Relaxed structures: Pm-3m BaNbO3(100) on P21/m Ir4Si5(001)

6 cells of BaNbO3(100) on 5 of Ir4Si5(001), with [011] along [100]; the film is strained by +4.1% and +2.0% in the plane and −1.4% along its normal. The learned potential PET-MAD placed the film on the substrate, for up to three pairs of terminations. DFT then relaxed up to 6 Å on each side of the interface, with the rest of the substrate held and the rest of the film rigid, and the same atoms of each slab alone.

The interface (18 Ba, 40 Ir, 18 Nb, 54 O and 50 Si atoms), relaxed in r2SCAN+rVV10:
180
Lattice="0 5.8932 0 -18.0573 0 0 0 0 35.84" pbc="T T F"
Si -15.349 0.498 6.521
Si -11.737 0.498 6.521
Si -8.126 0.498 6.521
Si -4.514 0.498 6.521
Si -0.903 0.498 6.521
Ir -17.155 4.96 6.876
Ir -13.544 4.96 6.876
Ir -9.932 4.96 6.876
Ir -6.321 4.96 6.876
Ir -2.71 4.96 6.876
Ir -15.351 2.453 7.942
Ir -11.739 2.453 7.942
Ir -8.128 2.453 7.942
Ir -4.516 2.453 7.942
Ir -0.905 2.453 7.942
Si -17.156 0.923 8.291
Si -13.545 0.923 8.291
Si -9.933 0.923 8.291
Si -6.322 0.923 8.291
Si -2.71 0.923 8.291
Si -17.154 4.141 9.041
Si -13.542 4.141 9.041
Si -9.931 4.141 9.041
Si -6.319 4.141 9.041
Si -2.708 4.141 9.041
Si -15.348 1.442 10.056
Si -11.736 1.442 10.056
Si -8.125 1.442 10.056
Si -4.513 1.442 10.056
Si -0.902 1.442 10.056
Ir -17.155 0.126 10.626
Ir -13.543 0.126 10.626
Ir -9.932 0.126 10.626
Ir -6.32 0.126 10.626
Ir -2.709 0.126 10.626
Ir -15.351 3.705 10.668
Ir -11.739 3.705 10.668
Ir -8.128 3.705 10.668
Ir -4.516 3.705 10.668
Ir -0.905 3.705 10.668
Si -17.154 2.413 11.738
Si -13.543 2.413 11.738
Si -9.931 2.413 11.738
Si -6.32 2.413 11.738
Si -2.709 2.413 11.738
Si -15.326 5.306 12.521
Si -11.728 5.266 12.55
Si -8.146 5.291 12.541
Si -4.497 5.287 12.524
Si -0.926 5.283 12.514
Ir -17.169 0.677 13.379
Ir -13.514 0.685 13.432
Ir -6.312 0.674 13.383
Ir -2.706 0.689 13.436
Ir -15.326 3.035 13.369
Ir -8.164 3.024 13.395
Ir -4.479 3.037 13.407
Ir -0.933 3.033 13.394
Ir -9.949 0.679 13.465
Ir -11.723 3.042 13.514
Si -17.162 4.299 14.25
Si -6.314 4.296 14.266
Si -13.547 4.324 14.366
Si -9.936 4.344 14.418
Si -2.702 4.344 14.383
Si -15.411 1.373 15.047
Si -8.1 1.308 15.095
Si -4.463 1.371 15.112
Si -0.9 1.366 15.093
Si -11.755 1.319 15.208
Ir -17.173 0.026 16.111
Ir -6.244 0.046 16.105
Ir -8.088 3.547 16.096
Ir -15.426 3.563 16.088
Ir -0.847 3.564 16.123
Ir -13.699 0.083 16.199
Ir -4.511 3.575 16.15
Ir -9.908 0.104 16.346
Ir -2.659 0.088 16.252
Ir -11.72 3.574 16.365
Si -17.173 2.205 16.875
Si -6.281 2.247 16.875
Si -9.855 2.336 16.878
Si -13.63 2.359 16.89
Si -2.674 2.38 16.928
Si -15.563 5.247 17.626
Si -0.834 5.334 17.577
Si -4.473 5.38 17.575
Si -11.913 5.573 17.574
Si -7.733 5.13 17.672
Nb -17.487 3.433 19.09
Nb -5.599 3.371 19.131
Nb -14.346 1.002 19.223
Nb -2.495 0.957 19.177
O -4.234 5.255 19.239
O -12.547 5.502 19.19
O -7.155 4.909 19.29
O -15.791 5.095 19.295
O -0.891 5.208 19.262
Nb -8.707 0.77 19.364
O -7.154 1.972 19.425
O -15.897 2.111 19.403
O -4.1 2.227 19.425
O -0.941 2.192 19.398
Nb -11.379 3.628 19.351
O -10.081 2.205 19.456
O -12.93 2.462 19.476
O -9.952 5.07 19.634
Ba -5.556 0.624 21.221
Ba -17.476 0.655 21.168
O -17.462 3.616 21.245
Ba -2.487 3.752 21.155
O -14.354 0.739 21.293
O -2.514 0.763 21.256
Ba -8.459 3.643 21.321
O -5.61 3.592 21.305
Ba -14.523 3.733 21.279
Ba -11.5 0.728 21.381
O -8.529 0.686 21.39
O -11.535 3.728 21.376
Nb -2.473 0.728 23.247
Nb -17.536 3.634 23.239
Nb -14.508 0.724 23.289
Nb -8.491 0.699 23.325
O -16.011 2.182 23.285
O -10.002 2.191 23.348
O -3.985 2.187 23.294
O -0.968 2.185 23.268
Nb -5.47 3.626 23.266
Nb -11.514 3.67 23.327
O -16.006 5.144 23.284
O -6.995 5.113 23.348
O -3.99 5.107 23.273
O -0.97 5.121 23.259
O -13.011 2.205 23.358
O -6.986 2.154 23.358
O -13.01 5.144 23.363
O -10.001 5.136 23.376
Ba -17.523 0.71 25.273
O -14.514 0.71 25.325
Ba -11.504 0.71 25.273
O -8.495 0.71 25.325
Ba -5.485 0.71 25.273
O -2.476 0.71 25.325
O -17.523 3.656 25.325
Ba -14.514 3.656 25.273
O -11.504 3.656 25.325
Ba -8.494 3.656 25.273
O -5.485 3.656 25.325
Ba -2.475 3.656 25.273
O -16.016 2.187 27.34
O -13.009 2.184 27.34
O -9.997 2.187 27.34
O -6.989 2.184 27.34
O -3.977 2.187 27.34
O -0.97 2.184 27.34
O -16.018 5.131 27.34
O -13.006 5.133 27.34
O -9.999 5.131 27.34
O -6.987 5.133 27.34
O -3.98 5.131 27.34
O -0.968 5.133 27.34
Nb -14.512 0.713 27.354
Nb -8.493 0.713 27.354
Nb -2.474 0.713 27.354
Nb -17.521 3.66 27.354
Nb -11.502 3.66 27.354
Nb -5.483 3.66 27.354
Ba -17.515 0.715 29.15
Ba -11.495 0.715 29.15
Ba -5.476 0.715 29.15
Ba -14.505 3.662 29.15
Ba -8.486 3.662 29.15
Ba -2.467 3.662 29.15
O -14.522 0.705 29.312
O -8.503 0.705 29.312
O -2.484 0.705 29.312
O -17.532 3.651 29.312
O -11.513 3.651 29.312
O -5.494 3.651 29.312

The strained slab of Pm-3m BaNbO3(100) alone (18 Ba, 18 Nb and 54 O atoms), relaxed in r2SCAN+rVV10:
90
Lattice="0 5.8932 0 -18.0573 0 0 0 0 23.04" pbc="T T F"
O -16.006 2.142 6.533
O -13.002 2.144 6.533
O -9.987 2.141 6.532
O -6.98 2.144 6.532
O -3.966 2.141 6.533
O -0.965 2.144 6.532
O -16.011 5.09 6.533
O -12.997 5.089 6.532
O -9.991 5.092 6.532
O -6.974 5.088 6.533
O -3.972 5.091 6.532
O -0.956 5.087 6.532
Nb -14.504 0.677 6.59
Nb -8.487 0.677 6.59
Nb -2.467 0.679 6.59
Nb -17.514 3.625 6.59
Nb -11.495 3.624 6.589
Nb -5.478 3.625 6.59
Ba -17.515 0.677 8.402
Ba -11.496 0.677 8.402
Ba -5.477 0.678 8.401
Ba -14.505 3.624 8.402
Ba -8.486 3.623 8.402
Ba -2.468 3.624 8.401
O -14.503 0.67 8.486
O -8.484 0.671 8.486
O -2.464 0.669 8.486
O -17.513 3.616 8.486
O -11.494 3.617 8.486
O -5.473 3.617 8.486
Nb -14.504 0.673 10.499
Nb -8.485 0.673 10.498
Nb -2.466 0.673 10.499
O -16.008 2.145 10.507
O -12.999 2.146 10.507
O -9.989 2.146 10.507
O -6.98 2.146 10.507
O -3.97 2.145 10.507
O -0.961 2.146 10.507
Nb -17.514 3.62 10.499
Nb -11.494 3.62 10.498
Nb -5.475 3.62 10.499
O -16.009 5.092 10.507
O -12.998 5.092 10.507
O -9.99 5.092 10.507
O -6.98 5.092 10.507
O -3.971 5.092 10.507
O -0.96 5.092 10.507
Ba -17.513 0.672 12.478
O -14.503 0.673 12.53
Ba -11.494 0.672 12.478
O -8.484 0.673 12.53
Ba -5.474 0.672 12.478
O -2.465 0.673 12.53
O -17.513 3.619 12.53
Ba -14.503 3.619 12.478
O -11.494 3.619 12.53
Ba -8.484 3.619 12.478
O -5.475 3.619 12.53
Ba -2.465 3.619 12.478
O -16.005 2.15 14.546
O -12.998 2.147 14.545
O -9.986 2.15 14.546
O -6.979 2.147 14.545
O -3.967 2.15 14.546
O -0.96 2.147 14.545
O -16.008 5.093 14.545
O -12.996 5.096 14.546
O -9.988 5.093 14.545
O -6.976 5.096 14.546
O -3.969 5.093 14.545
O -0.957 5.096 14.546
Nb -14.501 0.676 14.559
Nb -8.482 0.676 14.559
Nb -2.463 0.676 14.559
Nb -17.511 3.623 14.559
Nb -11.492 3.623 14.559
Nb -5.473 3.623 14.559
Ba -17.504 0.678 16.355
Ba -11.485 0.678 16.355
Ba -5.466 0.678 16.355
Ba -14.495 3.625 16.355
Ba -8.476 3.625 16.355
Ba -2.456 3.625 16.355
O -14.512 0.668 16.517
O -8.493 0.668 16.517
O -2.474 0.668 16.517
O -17.521 3.614 16.517
O -11.502 3.614 16.517
O -5.483 3.614 16.517

The interface (18 Ba, 40 Ir, 18 Nb, 54 O and 50 Si atoms), relaxed in r2SCAN+rVV10:
180
Lattice="0 5.8932 0 -18.0573 0 0 0 0 35.84" pbc="T T F"
Ir -15.347 2.473 6.512
Ir -11.735 2.473 6.512
Ir -8.124 2.473 6.512
Ir -4.512 2.473 6.512
Ir -0.901 2.473 6.512
Si -17.151 0.921 6.598
Si -13.54 0.921 6.598
Si -9.928 0.921 6.598
Si -6.317 0.921 6.598
Si -2.705 0.921 6.598
Si -17.147 4.216 7.313
Si -13.536 4.216 7.313
Si -9.924 4.216 7.313
Si -6.313 4.216 7.313
Si -2.701 4.216 7.313
Si -15.344 1.401 8.474
Si -11.732 1.401 8.474
Si -8.121 1.401 8.474
Si -4.509 1.401 8.474
Si -0.898 1.401 8.474
Ir -17.151 0.095 9.035
Ir -13.54 0.095 9.035
Ir -9.928 0.095 9.035
Ir -6.316 0.095 9.035
Ir -2.705 0.095 9.035
Ir -15.347 3.705 9.079
Ir -11.735 3.705 9.079
Ir -8.124 3.705 9.079
Ir -4.512 3.705 9.079
Ir -0.901 3.705 9.079
Si -17.151 2.422 10.103
Si -13.54 2.422 10.103
Si -9.928 2.422 10.103
Si -6.316 2.422 10.103
Si -2.705 2.422 10.103
Si -15.348 5.288 10.894
Si -11.736 5.288 10.894
Si -8.125 5.288 10.894
Si -4.513 5.288 10.894
Si -0.902 5.288 10.894
Ir -17.154 0.685 11.796
Ir -13.543 0.685 11.796
Ir -9.931 0.685 11.796
Ir -6.32 0.685 11.796
Ir -2.709 0.685 11.796
Ir -15.349 3.047 11.814
Ir -11.737 3.047 11.814
Ir -8.126 3.047 11.814
Ir -4.514 3.047 11.814
Ir -0.903 3.047 11.814
Si -17.154 4.31 12.659
Si -13.545 4.33 12.721
Si -9.938 4.336 12.691
Si -6.312 4.335 12.69
Si -2.707 4.33 12.721
Si -15.319 1.294 13.485
Si -11.746 1.335 13.474
Si -8.126 1.308 13.457
Si -4.507 1.336 13.475
Si -0.935 1.295 13.485
Ir -17.157 5.878 14.433
Ir -9.944 0.042 14.519
Ir -6.308 0.041 14.519
Ir -13.511 0.014 14.553
Ir -2.743 0.014 14.553
Ir -11.712 3.611 14.605
Ir -8.126 3.643 14.583
Ir -4.54 3.609 14.607
Ir -15.333 3.569 14.69
Ir -0.921 3.57 14.691
Si -17.156 2.234 15.139
Si -9.924 2.277 15.132
Si -6.329 2.276 15.132
Si -13.484 2.272 15.19
Si -2.768 2.27 15.191
Si -15.329 5.448 16.191
Si -0.927 5.45 16.193
Si -8.127 5.532 16.163
Si -11.62 5.35 16.29
Si -4.636 5.347 16.292
Si -8.127 2.912 16.803
Si -15.333 2.486 16.903
Si -0.921 2.484 16.904
Si -11.593 2.907 16.973
Si -4.662 2.902 16.972
Ir -17.155 0.787 17.079
Ir -13.273 1.144 17.202
Ir -9.851 1.095 17.197
Ir -6.408 1.093 17.198
Ir -2.981 1.138 17.203
Nb -5.005 5.209 19.045
Nb -11.254 5.209 19.056
Nb -8.139 2.396 19.197
O -12.64 0.846 19.328
O -3.61 0.849 19.323
O -9.627 1.006 19.286
O -6.628 1.014 19.286
Nb -14.262 2.485 19.284
Nb -1.996 2.485 19.282
Nb -17.157 5.369 19.349
O -12.731 3.899 19.448
O -3.52 3.898 19.443
O -9.739 3.964 19.432
O -6.504 3.978 19.43
O -15.721 4.101 19.491
O -0.535 4.101 19.49
O -15.558 1.144 19.69
O -0.696 1.145 19.691
Ba -5.09 2.412 21.146
Ba -8.126 5.378 21.109
Ba -11.166 2.41 21.151
Ba -17.157 2.531 21.319
O -8.127 2.525 21.304
Ba -14.105 5.444 21.253
O -11.173 5.405 21.333
O -5.073 5.412 21.338
Ba -2.152 5.444 21.252
O -14.111 2.576 21.401
O -2.143 2.576 21.402
O -17.155 5.557 21.39
O -9.626 1.016 23.314
O -6.629 1.017 23.314
Nb -14.128 2.511 23.318
Nb -8.127 2.488 23.284
Nb -2.127 2.512 23.318
O -9.63 3.97 23.335
O -6.624 3.97 23.334
Nb -11.117 5.428 23.268
Nb -5.137 5.429 23.267
Nb -17.156 5.47 23.329
O -12.63 1.029 23.353
O -3.623 1.03 23.355
O -15.639 1.053 23.378
O -0.615 1.054 23.379
O -15.65 4.001 23.371
O -12.624 3.972 23.386
O -3.63 3.973 23.386
O -0.605 4.001 23.372
Ba -17.156 2.507 25.289
O -14.147 2.507 25.34
Ba -11.137 2.507 25.289
O -8.127 2.507 25.34
Ba -5.118 2.507 25.289
O -2.108 2.507 25.34
O -17.156 5.454 25.34
Ba -14.146 5.454 25.289
O -11.137 5.454 25.34
Ba -8.127 5.454 25.289
O -5.118 5.454 25.34
Ba -2.108 5.454 25.289
O -15.651 1.035 27.355
O -12.639 1.038 27.356
O -9.632 1.035 27.355
O -6.62 1.038 27.356
O -3.613 1.035 27.355
O -0.601 1.038 27.356
Nb -14.145 2.511 27.369
Nb -8.126 2.511 27.369
Nb -2.107 2.511 27.369
O -15.648 3.984 27.356
O -12.641 3.982 27.355
O -9.629 3.984 27.356
O -6.622 3.982 27.355
O -3.61 3.984 27.356
O -0.603 3.982 27.355
Nb -17.154 5.457 27.369
Nb -11.135 5.457 27.369
Nb -5.116 5.457 27.369
Ba -17.147 2.513 29.166
Ba -11.128 2.513 29.166
Ba -5.109 2.513 29.166
Ba -14.138 5.46 29.166
Ba -8.119 5.46 29.166
Ba -2.1 5.46 29.166
O -14.155 2.502 29.327
O -8.136 2.502 29.327
O -2.117 2.502 29.327
O -17.165 5.449 29.327
O -11.145 5.449 29.327
O -5.126 5.449 29.327
